Relaxed structures: amorphous Sn77Ge23 oxide

A learned potential made each cell by melting and quenching, and DFT then relaxed it at 0 K.

A cell of the glass, with its volume free (Ge8O68Sn26), relaxed in r2SCAN+rVV10:
102
Lattice="10.8914 0 0 0 10.8914 0 0 0 10.8914" pbc="T T T"
O 7.93 0.615 0.128
Ge 10.666 2.417 0.259
O 2.888 8.906 0.304
Sn 1.932 4.763 0.593
O 8.455 8.771 0.649
Sn 5.598 5.84 0.736
O 1.15 6.696 0.711
Sn 9.593 10.582 1.028
Ge 3.879 1.415 1.205
O 5.562 2.091 1.231
O 0.258 9.254 1.243
O 10.877 3.968 1.339
O 2.936 2.986 1.402
O 7.569 3.589 1.629
O 4.459 7.135 1.552
Sn 9.053 4.993 1.762
O 7.347 6.296 1.751
O 10.257 1.552 1.917
Sn 4.171 9.007 1.936
O 3.846 0.045 2.314
O 5.128 4.512 2.253
O 2.38 5.266 2.464
O 9.779 6.725 2.452
Sn 8.062 8.073 2.527
Sn 0.795 7.53 2.664
O 8.425 10.141 2.664
Ge 6.136 2.992 2.873
Ge 3.494 3.993 2.903
O 6.01 8.9 2.942
O 7.189 1.573 3.168
O 2.624 8.438 3.253
O 4.356 2.46 3.473
O 9.393 3.948 3.53
O 10.473 8.827 3.589
Sn 10.714 2.383 3.697
O 1.742 2.799 3.813
Ge 8.007 0.361 4.035
O 9.788 0.576 4.443
O 6.572 3.951 4.365
O 1.237 6.646 4.486
O 7.792 7.595 4.458
O 3.717 4.469 4.823
O 4.74 6.998 4.947
Sn 6.073 8.639 4.947
O 7.278 10.253 5.241
Sn 3.107 2.556 5.301
Sn 2.815 7.85 5.252
Sn 10.533 9.576 5.326
Sn 8.484 3.957 5.36
O 4.281 9.483 5.515
O 10.339 2.879 5.634
Sn 5.385 5.213 5.743
O 2.474 0.757 5.829
O 7.907 1.978 5.784
O 9.832 5.533 5.845
O 4.874 1.593 5.901
O 1.537 9.3 6.007
O 7.328 5.427 6.097
Sn 0.903 5.545 6.182
Sn 8.467 7.034 6.367
Ge 4.285 0.036 6.54
O 1.846 3.738 6.504
O 9.889 8.27 6.602
O 2.39 6.658 6.828
O 6.604 7.878 6.777
O 10.462 10.804 6.91
Sn 9.621 1.698 7.137
Sn 6.498 1.848 7.243
O 5.621 3.68 7.216
Sn 1.47 10.832 7.489
O 5.84 10.807 7.509
O 8.705 3.495 7.605
O 5.044 6.055 7.77
O 3.379 0.289 8.043
O 0.639 1.838 8.063
O 8.152 0.865 8.175
O 0.421 4.848 8.227
Ge 1.543 3.359 8.32
O 8.5 6.329 8.299
Ge 5.797 7.669 8.415
O 4.368 8.638 8.465
O 3.253 3.171 8.57
Sn 4.722 4.42 8.92
O 7.409 8.87 8.863
Sn 9.421 4.702 8.994
O 1.702 9.647 9.061
O 6.087 1.815 9.308
O 10.336 8.035 9.446
Sn 6.88 10.683 9.444
Sn 3.677 10.066 9.75
O 6.37 6.959 10.015
Sn 8.49 7.545 9.963
O 1.095 3.361 10.168
O 9.16 3.065 10.273
O 6.237 4.323 10.271
O 10.693 0.745 10.525
O 3.704 5.244 10.506
Sn 1.019 8.436 10.491
O 3.2 0.944 10.583
O 9.15 5.703 10.712
O 5.44 10.073 10.701
Sn 7.146 2.525 10.871

A cell of the glass, with its volume free (Ge8O68Sn26), relaxed in r2SCAN+rVV10:
102
Lattice="10.8003 0 0 0 10.8003 0 0 0 10.8003" pbc="T T T"
Sn 7.413 2.218 0.005
O 2.583 4.703 0.137
Sn 9.389 10.1 0.301
Ge 1.588 0.423 0.438
O 10.181 8.234 0.391
O 2.989 1.534 0.472
O 7.117 6.776 0.557
O 9.094 2.856 0.876
O 6.594 3.946 0.918
O 4.474 9.762 0.933
O 4.689 6.592 1.049
Sn 6.033 8.368 1.083
O 0.676 2.909 1.295
O 1.773 7.389 1.338
O 7.723 9.467 1.342
Sn 4.729 0.889 1.562
Sn 2.626 3.304 1.566
O 9.434 5.633 1.605
Ge 3.132 6.532 1.902
O 1.41 0.131 2.125
O 9.454 0.334 2.057
O 6.69 1.293 2.122
O 4.521 2.868 2.083
O 2.677 5.013 2.689
Sn 9.896 2.276 2.751
Sn 6.24 3.604 2.871
O 6.163 8.537 3.082
Sn 7.733 10.483 3.124
Ge 9.228 5.22 3.237
O 8.207 3.742 3.281
O 3.823 0.399 3.388
O 2.167 2.571 3.404
O 3.443 7.399 3.448
O 10.633 4.133 3.619
Ge 1.984 0.727 3.752
O 5.661 5.327 3.92
O 8.605 6.59 4.061
O 8.64 1.244 4.192
O 0.297 1.334 4.284
Sn 1.79 4.363 4.432
O 8.907 9.324 4.422
O 1.326 9.864 4.425
Sn 5.275 7.417 4.461
O 6.455 0.047 4.692
O 5.881 2.853 4.695
O 1.151 6.28 4.937
Sn 2.157 8.166 4.931
O 4.078 9.02 5.215
Sn 4.563 0.161 5.338
O 3.521 3.895 5.338
Ge 8.46 7.82 5.362
Sn 10.189 10.767 5.459
O 2.739 1.032 5.614
Ge 5.146 4.509 5.554
Sn 7.325 1.753 5.712
O 6.765 7.45 5.794
O 4.421 6.27 5.937
O 8.52 3.251 6.14
O 1.018 3.908 6.234
O 9.613 7.071 6.493
O 10.759 9.28 6.576
O 8.7 0.635 6.779
O 5.631 1.155 6.81
O 2.138 7.628 6.824
Sn 1.884 2.292 7.033
O 6.149 4.362 6.976
Sn 0.599 5.972 7.024
O 8.116 9.002 7.049
O 0.418 1.036 7.197
Sn 3.802 6.968 7.736
O 4.803 8.785 7.702
Sn 8.161 4.139 7.827
Ge 9.74 8.456 7.837
O 3.538 2.99 7.851
O 9.977 4.992 7.938
O 2.471 5.469 8.179
Sn 6.694 8.126 8.162
Sn 9.69 0.904 8.522
O 0.326 7.464 8.546
Sn 5.087 1.956 8.637
O 3.737 0.458 8.693
O 5.579 6.467 8.726
O 6.969 2.632 8.816
O 9.442 2.798 9.037
O 8.479 7.58 9.03
O 9.943 9.789 9.055
O 1.424 3.076 9.152
Ge 2.912 4.128 9.265
O 7.845 5.006 9.646
O 3.158 7.702 9.563
Sn 4.049 9.562 9.61
O 4.683 3.958 9.692
O 6.033 8.992 9.916
O 8.226 0.542 10.018
O 0.048 5.63 10.334
Sn 1.214 7.759 10.302
Sn 10.646 3.641 10.401
Sn 5.952 5.364 10.411
O 2.013 9.748 10.357
O 0.052 0.822 10.496
O 5.585 1.34 10.55
Sn 9.034 6.49 10.665
